Relaxed surfaces of TiNb4C4 (C2/m)

Miller indices refer to the conventional cell with roughly a = 10.4 Å, b = 3.1 Å, c = 7.7 Å, beta = 119.5°. A slab's termination, or an adsorbate's site, needn't be the most stable one. Unless it was free, the lattice is the bulk crystal's, which may come from another functional.

A (31-2) slab with CO added as an adsorbate (C17Nb16OTi4), relaxed in r2SCAN with the first 18 atoms held:
38
Lattice="6.9739 0 0 -0.0353 7.0162 0 0 0 21.5674" pbc="T T F"
C 2.09 0.716 6.129
C 6.259 2.118 6.149
C 0.68 4.904 6.129
C 4.84 6.289 6.121
Nb 4.26 1.274 6.307
Nb 1.287 2.753 6.333
Nb 5.64 4.275 6.327
Nb 2.684 5.708 6.329
Ti -0.027 6.994 6.316
C 6.961 0.001 8.41
Nb 2.07 0.69 8.371
C 4.202 1.416 8.393
C 1.365 2.763 8.42
C 5.578 4.186 8.428
Nb 4.895 6.346 8.448
Ti 6.277 2.085 8.475
Nb 3.503 3.452 8.5
Nb 0.649 4.887 8.472
Nb 4.196 1.404 10.602
C 6.255 2.104 10.644
Nb 1.364 2.85 10.617
Ti 5.559 4.211 10.598
Nb 6.92 6.969 10.61
C 3.5 3.534 10.656
C 0.659 4.886 10.692
Nb 2.794 5.601 10.667
C 4.873 6.298 10.659
Nb 2.127 0.676 12.727
Nb 6.245 2.028 12.736
Ti 4.848 6.325 12.733
Nb 3.536 3.529 12.78
Nb 0.632 4.944 12.799
C 2.83 5.66 12.808
C 4.196 1.372 12.942
C 5.541 4.196 12.896
C 6.923 6.958 12.89
C 1.337 2.696 13.199
O 1.768 3.593 14.124
